Relaxed structures from a DFT study of TaF5 adsorbed on hydroxylated α-Al2O3(0001), with 15.3 bridging OH per nm²

They can include metastable forms and reference structures, such as a clean host or a free molecule. Learned potentials proposed many of the starting structures, and made any amorphous part.

The free adsorbate (5 F and 1 Ta atoms), relaxed in r2SCAN+rVV10:
6
pbc="F F F"
Ta 0 0 0
F -1.234 -0.965 -0.97
F 1.382 -1.052 -0.711
F 0.769 1.506 -0.731
F -1.382 1.051 0.714
F 0.465 -0.54 1.698

A slab (49 Al, 5 F, 21 H, 84 O and 1 Ta atoms), relaxed in r2SCAN+rVV10 with the first 35 atoms held:
160
Lattice="12.5758 0 0 -6.2879 10.891 0 0 0 28" pbc="T T F"
Al 0.001 0 5
Al 8.085 1.556 5
Al 3.594 3.112 5
Al -0.897 4.668 5
Al 7.187 6.224 5
Al 2.696 7.78 5
Al -1.796 9.335 5
O 11.002 0.59 5.137
O 1.299 1.069 5.137
O 3.871 1.453 5.137
O 6.511 2.146 5.137
O 9.383 2.625 5.137
O -0.621 3.009 5.137
O 2.019 3.702 5.137
O 4.892 4.181 5.137
O 7.464 4.565 5.137
O -2.472 5.258 5.137
O 0.401 5.737 5.137
O 2.972 6.121 5.137
O 5.612 6.814 5.137
O -4.091 7.293 5.137
O -1.519 7.677 5.137
O 1.121 8.369 5.137
O 3.994 8.848 5.137
O 6.565 9.233 5.137
O -3.37 9.925 5.137
O -0.498 10.404 5.137
O 2.074 10.789 5.137
Al 5.391 1.038 6.002
Al 0.899 2.594 6.002
Al 8.984 4.149 6.002
Al 4.492 5.705 6.002
Al 0.001 7.261 6.002
Al -4.49 8.817 6.002
Al 3.594 10.373 6.002
Al 2.698 0.519 6.281
Al 10.78 2.075 6.28
Al 6.287 3.632 6.278
Al 1.798 5.188 6.283
Al -2.693 6.744 6.279
Al 5.39 8.297 6.284
Al 0.899 9.852 6.281
O 4.278 0.062 7.279
O 6.789 0.556 7.274
O 9.604 0.934 7.288
O -0.214 1.617 7.288
O 2.294 2.109 7.283
O 5.105 2.486 7.276
O 7.863 3.179 7.271
O 10.382 3.67 7.276
O 0.611 4.039 7.281
O 3.377 4.732 7.277
O 5.89 5.228 7.275
O 8.697 5.602 7.277
O -1.114 6.288 7.276
O 1.401 6.781 7.278
O 4.209 7.158 7.277
O 6.971 7.848 7.28
O -3.091 8.336 7.275
O -0.281 8.71 7.277
O 2.481 9.402 7.28
O 4.992 9.905 7.292
O -4.771 10.273 7.285
Al 8.073 1.556 8.141
Al -0.9 4.671 8.149
Al 0.011 -0.001 8.155
Al 3.596 3.11 8.153
Al 7.181 6.226 8.152
Al 2.698 7.779 8.155
Al -1.791 9.328 8.152
Al 5.383 1.03 8.613
Al 0.903 2.594 8.615
Al 8.969 4.17 8.596
Al 4.489 5.703 8.613
Al 0.004 7.256 8.614
Al -4.486 8.812 8.614
Al 3.595 10.373 8.62
O 9.16 2.53 9.428
O 8.364 0.123 9.464
O 11.206 0.514 9.519
O 1.098 0.976 9.516
O 3.866 1.67 9.463
O 6.687 2.026 9.464
O -0.628 3.199 9.472
O 2.212 3.587 9.458
O 4.708 4.07 9.46
O 7.458 4.788 9.459
O -2.281 5.136 9.458
O 0.217 5.617 9.456
O 2.974 6.344 9.461
O 5.798 6.7 9.462
O 8.305 7.182 9.464
O -1.515 7.891 9.461
O 1.31 8.254 9.466
O 3.811 8.743 9.463
O 6.561 9.458 9.454
O -3.175 9.807 9.456
O -0.676 10.292 9.464
Al 10.69 2.109 10.298
Al 2.719 0.503 10.396
Al 6.284 3.626 10.388
Al 1.811 5.184 10.395
Al -2.683 6.728 10.391
Al 5.391 8.286 10.397
Al 0.904 9.845 10.393
Al 8.048 1.566 10.719
Al 3.574 3.127 10.724
Al -0.889 4.676 10.727
Al 7.17 6.239 10.722
Al 2.676 7.795 10.732
Al -1.808 9.342 10.724
Al -6.274 10.867 10.736
O 9.63 1.134 11.545
O -1.999 3.507 11.544
O 0.654 4.205 11.523
O -4.725 10.381 11.536
O 6.945 0.439 11.616
O 2.439 1.994 11.601
O 5.113 2.648 11.562
O 7.664 3.095 11.612
H 8.389 3.741 11.624
O 3.182 4.65 11.619
O 6.037 5.109 11.598
O 8.711 5.747 11.568
O -1.318 6.185 11.625
O 1.542 6.667 11.597
O 4.218 7.323 11.567
O 6.763 7.756 11.618
O -2.932 8.206 11.605
O -0.268 8.873 11.567
O 2.279 9.323 11.622
O 5.13 9.782 11.563
H 3.036 9.932 11.644
O -2.209 10.867 11.619
H 4.83 0.592 11.66
H 3.937 5.26 11.652
H -0.561 6.794 11.668
H 7.503 8.384 11.658
H 0.577 2.056 11.756
O -0.183 1.46 12.002
H -2.559 7.941 12.45
H 7.321 0.163 12.455
H 9.717 1.44 12.453
H 2.745 1.722 12.471
H 5.275 2.872 12.479
H 10.609 3.349 12.489
H 0.81 4.267 12.466
H 6.388 4.844 12.451
H 8.865 6.021 12.473
H 1.863 6.378 12.454
H 4.403 7.531 12.483
H -0.102 9.108 12.48
H 5.333 9.591 12.482
H -4.509 10.54 12.458
F 10.573 2.112 13.983
F 0.447 3.23 14.028
F 1.581 0.792 14.052
Ta -0.204 1.45 14.103
F 5.432 10.562 14.083
F -0.233 1.5 15.963

A slab (49 Al, 5 F, 21 H, 84 O and 1 Ta atoms), relaxed in r2SCAN+rVV10 with the first 35 atoms held:
160
Lattice="12.5758 0 0 -6.2879 10.891 0 0 0 28" pbc="T T F"
Al 0.001 0 5
Al 8.085 1.556 5
Al 3.594 3.112 5
Al -0.897 4.668 5
Al 7.187 6.224 5
Al 2.696 7.78 5
Al -1.796 9.335 5
O 11.002 0.59 5.137
O 1.299 1.069 5.137
O 3.871 1.453 5.137
O 6.511 2.146 5.137
O 9.383 2.625 5.137
O -0.621 3.009 5.137
O 2.019 3.702 5.137
O 4.892 4.181 5.137
O 7.464 4.565 5.137
O -2.472 5.258 5.137
O 0.401 5.737 5.137
O 2.972 6.121 5.137
O 5.612 6.814 5.137
O -4.091 7.293 5.137
O -1.519 7.677 5.137
O 1.121 8.369 5.137
O 3.994 8.848 5.137
O 6.565 9.233 5.137
O -3.37 9.925 5.137
O -0.498 10.404 5.137
O 2.074 10.789 5.137
Al 5.391 1.038 6.002
Al 0.899 2.594 6.002
Al 8.984 4.149 6.002
Al 4.492 5.705 6.002
Al 0.001 7.261 6.002
Al -4.49 8.817 6.002
Al 3.594 10.373 6.002
Al 2.696 0.519 6.28
Al 10.778 2.075 6.278
Al 6.29 3.632 6.283
Al 1.798 5.188 6.279
Al -2.695 6.741 6.283
Al 5.39 8.296 6.281
Al 0.901 9.854 6.281
O 4.277 0.061 7.288
O 6.785 0.553 7.283
O 9.596 0.93 7.276
O -0.222 1.623 7.27
O 2.298 2.114 7.276
O 5.103 2.484 7.281
O 7.869 3.176 7.278
O 10.381 3.672 7.275
O 0.612 4.046 7.277
O 3.377 4.732 7.276
O 5.892 5.226 7.277
O 8.7 5.602 7.276
O -1.114 6.292 7.28
O 1.4 6.781 7.275
O 4.21 7.154 7.277
O 6.973 7.847 7.28
O -3.092 8.349 7.292
O -0.279 8.717 7.285
O 2.481 9.397 7.279
O 4.992 9.892 7.274
O -4.769 10.27 7.288
Al 12.565 0 8.141
Al 3.592 3.116 8.149
Al 8.087 1.554 8.153
Al -0.904 4.67 8.152
Al 7.19 6.223 8.155
Al 2.701 7.772 8.152
Al -1.785 9.334 8.155
Al 5.394 1.038 8.615
Al 0.884 2.614 8.596
Al 8.98 4.147 8.613
Al 4.495 5.7 8.614
Al 0.006 7.256 8.614
Al -4.49 8.817 8.62
Al 3.586 10.366 8.613
O 1.075 0.975 9.428
O 8.358 0.114 9.462
O 11.178 0.471 9.464
O 3.864 1.643 9.472
O 6.703 2.031 9.457
O 9.199 2.514 9.46
O -0.626 3.232 9.459
O 2.21 3.58 9.458
O 4.709 4.061 9.455
O 7.466 4.789 9.461
O -2.286 5.144 9.461
O 0.22 5.626 9.464
O 2.976 6.335 9.461
O 5.801 6.699 9.466
O 8.302 7.187 9.463
O -1.524 7.902 9.454
O 1.317 8.251 9.456
O 3.815 8.736 9.464
O 6.568 9.459 9.464
O -3.166 9.849 9.519
O -0.698 10.311 9.516
Al 2.606 0.553 10.298
Al 10.775 2.07 10.388
Al 6.302 3.628 10.394
Al 1.809 5.172 10.391
Al -2.694 6.73 10.397
Al 5.396 8.289 10.393
Al 0.922 9.838 10.395
Al 12.539 0.01 10.719
Al 8.065 1.571 10.724
Al 3.602 3.121 10.727
Al -0.914 4.684 10.722
Al 7.168 6.239 10.731
Al 2.683 7.786 10.724
Al -1.782 9.311 10.736
O 2.493 1.951 11.544
O 5.145 2.649 11.523
O -0.234 8.825 11.536
O -4.742 10.468 11.545
O 6.93 0.439 11.6
O 9.605 1.092 11.562
O -0.421 1.539 11.612
H 0.304 2.185 11.624
O 7.673 3.094 11.619
O -2.048 3.553 11.598
O 0.626 4.191 11.568
O 3.173 4.63 11.625
O 6.033 5.112 11.596
O 8.709 5.767 11.567
O -1.321 6.2 11.618
O 1.56 6.65 11.605
O 4.224 7.317 11.567
O 6.77 7.767 11.622
O -2.954 8.226 11.563
H 7.528 8.376 11.644
O 2.283 9.311 11.619
O 5.149 9.774 11.616
H 8.428 3.704 11.651
H 3.93 5.238 11.668
H -0.581 6.828 11.658
H 3.033 9.927 11.66
H 5.069 0.5 11.755
O -1.979 10.795 12.002
H 1.932 6.386 12.45
H 7.236 0.167 12.471
H 9.766 1.316 12.479
H 2.526 1.792 12.488
H 5.302 2.712 12.466
H -1.697 3.288 12.451
H 0.78 4.465 12.473
H 6.355 4.823 12.453
H 8.894 5.976 12.483
H 4.389 7.552 12.48
H -2.751 8.034 12.481
H -0.018 8.984 12.458
H 5.524 9.499 12.455
H -4.655 10.775 12.453
F 2.488 0.555 13.983
F 4.937 1.675 14.029
F -2.65 9.006 14.082
F -0.214 10.13 14.051
Ta -2 10.785 14.103
F -2.03 10.835 15.962
